Relaxed crystal structures

Ag3Cl2F (I4/mmm), relaxed in r2SCAN:
{"group": "I4/mmm", "cell": {"a": 3.843, "c": 15.645}, "sites": [["Ag", "2a", 0, 0, 0], ["Ag", "4e", 0, 0, 0.3487], ["Cl", "4e", 0, 0, 0.1629], ["F", "2b", 0, 0, 0.5]]}

AgNbN2 (R-3m), relaxed in r2SCAN:
{"group": "R-3m", "cell": {"a": 3.143, "c": 18.862}, "sites": [["Ag", "3a", 0, 0, 0], ["Nb", "3b", 0, 0, 0.5], ["N", "6c", 0, 0, 0.1109]]}

Ag2MgZrO4 (P2/m), relaxed in r2SCAN:
{"group": "P2/m", "cell": {"a": 5.449, "b": 3.228, "c": 6.482, "beta": 106.15}, "sites": [["Ag", "1g", 0.5, 0, 0.5], ["Ag", "1f", 0, 0.5, 0.5], ["Mg", "1e", 0.5, 0.5, 0], ["Zr", "1a", 0, 0, 0], ["O", "2m", 0.3852, 0, 0.1658], ["O", "2n", 0.8913, 0.5, 0.1662]]}

Ag2ScAlO4 (P2/m), relaxed in r2SCAN:
{"group": "P2/m", "cell": {"a": 5.291, "b": 3.04, "c": 6.403, "beta": 106.29}, "sites": [["Ag", "1g", 0.5, 0, 0.5], ["Ag", "1f", 0, 0.5, 0.5], ["Sc", "1e", 0.5, 0.5, 0], ["Al", "1a", 0, 0, 0], ["O", "2m", 0.3619, 0, 0.1604], ["O", "2n", 0.9088, 0.5, 0.1605]]}

AgScO2 (R-3m), relaxed in r2SCAN:
{"group": "R-3m", "cell": {"a": 3.18, "c": 17.164}, "sites": [["Ag", "3a", 0, 0, 0], ["Sc", "3b", 0, 0, 0.5], ["O", "6c", 0, 0, 0.2282]]}
